Relaxed surfaces of Zr3GaN (Pm-3m)

Miller indices refer to the conventional cell with roughly a = 4.5 Å. A slab's termination, or an adsorbate's site, needn't be the most stable one. Unless it was free, the lattice is the bulk crystal's, which may come from another functional.

A (100) slab (4 Ga, 4 N and 12 Zr atoms), relaxed in r2SCAN with the first 10 atoms held:
20
Lattice="4.435 0 0 0 4.435 0 0 0 30.5226" pbc="T T F"
Ga 0 0 11.935
Zr 2.218 2.218 11.935
Zr 2.218 0 14.153
Zr 0 2.218 14.153
N 2.218 2.218 14.153
Ga 0 0 16.37
Zr 2.218 2.218 16.37
Zr 2.218 0 18.588
Zr 0 2.218 18.588
N 2.218 2.218 18.588
Zr 2.218 2.218 7.576
Ga 0 0 7.762
N 2.218 2.218 9.645
Zr 2.218 0 9.882
Zr 0 2.218 9.882
Zr 2.218 2.218 20.792
Ga 0 0 20.865
Zr 2.218 0 22.843
Zr 0 2.218 22.843
N 2.218 2.218 23.18

A (110) slab (5 Ga, 5 N and 15 Zr atoms), relaxed in r2SCAN with the first 13 atoms held:
25
Lattice="4.435 0 0 0 6.2721 0 0 0 30.6802" pbc="T T F"
Ga 0 0 12.204
Zr 0 3.136 12.204
N 2.218 3.136 12.204
Zr 2.218 1.568 13.772
Zr 2.218 4.704 13.772
Zr 0 0 15.34
N 2.218 0 15.34
Ga 0 3.136 15.34
Zr 2.218 1.568 16.908
Zr 2.218 4.704 16.908
Ga 0 0 18.476
Zr 0 3.136 18.476
N 2.218 3.136 18.476
Zr 2.218 1.671 7.974
N 2.218 6.16 8.957
Zr 0 5.982 9.137
Ga 0 2.834 9.258
Zr 2.218 4.429 10.391
Zr 2.218 1.315 10.828
Zr 2.218 1.315 19.853
Zr 2.218 4.429 20.289
Ga 0 2.834 21.422
Zr 0 5.982 21.543
N 2.218 6.16 21.723
Zr 2.218 1.671 22.706

A (310) slab (16 Ga, 16 N and 48 Zr atoms), relaxed in r2SCAN with the first 26 atoms held:
80
Lattice="8.8701 0 0 0 14.0248 0 0 0 26.2198" pbc="T T F"
Zr 0 0 11.707
N 2.218 0 11.707
Zr 4.435 0 11.707
N 6.653 0 11.707
Ga 0 7.012 11.707
Ga 4.435 7.012 11.707
Zr 2.218 4.909 12.409
Zr 6.653 4.909 12.409
Zr 2.218 11.921 12.409
Zr 6.653 11.921 12.409
Ga 0 2.805 13.11
Ga 4.435 2.805 13.11
Zr 0 9.817 13.11
N 2.218 9.817 13.11
Zr 4.435 9.817 13.11
N 6.653 9.817 13.11
Zr 2.218 0.701 13.811
Zr 6.653 0.701 13.811
Zr 2.218 7.714 13.811
Zr 6.653 7.714 13.811
Zr 0 5.61 14.512
N 2.218 5.61 14.512
Zr 4.435 5.61 14.512
N 6.653 5.61 14.512
Ga 0 12.622 14.512
Ga 4.435 12.622 14.512
Ga 8.864 5.371 7.783
N 1.909 12.495 7.816
Zr 8.837 12.826 7.98
Zr 2.052 3.257 8.381
Zr 6.785 3.253 8.374
Zr 2.314 10.652 8.622
Zr 0.007 8.548 8.669
Zr 6.544 10.62 8.655
N 2.246 8.418 8.794
N 6.647 8.453 8.793
Ga 8.845 1.406 9.138
Ga 4.429 1.749 9.122
Zr 4.427 8.373 9.227
Zr 1.986 6.328 9.395
Zr 6.88 6.337 9.397
Zr 2.466 13.697 9.474
Zr 6.381 13.701 9.555
N 2.217 4.272 10.242
N 6.627 4.276 10.234
Zr 4.426 4.39 10.291
Ga 8.812 11.116 10.364
Ga 4.422 11.223 10.426
Zr 8.857 4.107 10.485
Zr 2.069 8.981 11.079
Zr 6.791 8.966 11.083
Zr 2.248 2.199 11.195
Zr 6.608 2.196 11.184
Zr 2.173 3.414 15.035
Zr 6.683 3.411 15.025
Zr 2.355 10.668 15.137
Zr 6.504 10.654 15.14
Zr 4.422 1.503 15.735
Ga 8.857 8.411 15.794
Zr 8.861 1.22 15.929
Ga 4.377 8.519 15.856
N 2.192 1.333 15.986
N 6.653 1.338 15.978
Zr 1.946 5.934 16.665
Zr 6.901 5.938 16.746
Zr 2.445 13.298 16.822
Zr 6.421 13.306 16.825
Zr 8.862 11.262 16.993
Ga 8.864 3.861 17.098
Ga 4.41 4.204 17.082
N 2.212 11.181 17.427
N 6.681 11.216 17.425
Zr 2.109 9.015 17.564
Zr 6.749 8.983 17.598
Zr 4.442 11.087 17.55
Zr 2.35 2.357 17.846
Zr 6.487 2.353 17.839
Zr 4.402 6.808 18.239
Ga 4.429 0.239 18.437
N 6.344 7.139 18.404

A (211) slab (6 Ga, 6 N and 18 Zr atoms), relaxed in r2SCAN with the first 10 atoms held:
30
Lattice="6.2721 0 0 0 7.6817 0 0 0 24.9583" pbc="T T F"
Zr 1.568 2.561 11.121
Zr 4.704 2.561 11.121
N 0 1.28 12.026
Ga 0 5.121 12.026
Zr 3.136 5.121 12.026
Zr 1.568 0 12.932
Zr 4.704 0 12.932
Zr 0 2.561 13.837
Ga 3.136 2.561 13.837
N 3.136 6.401 13.837
Zr 1.591 0.379 7.956
Zr 4.681 0.379 7.956
Zr 3.136 2.978 8.162
N 0 6.525 8.274
Ga 0 2.636 8.558
Zr 1.517 5.225 9.238
Zr 4.755 5.225 9.238
N 3.136 3.854 10.113
Ga 3.136 0.002 10.311
Zr 0 7.571 10.354
Zr 1.551 5.047 14.616
Zr 4.721 5.047 14.616
Ga 0 7.651 15.526
N 0 3.799 15.702
Zr 3.136 7.41 15.857
Zr 1.56 2.461 16.621
Zr 4.712 2.461 16.621
Ga 3.136 4.824 17.145
N 3.136 1.286 17.15
Zr 0 5.237 17.19
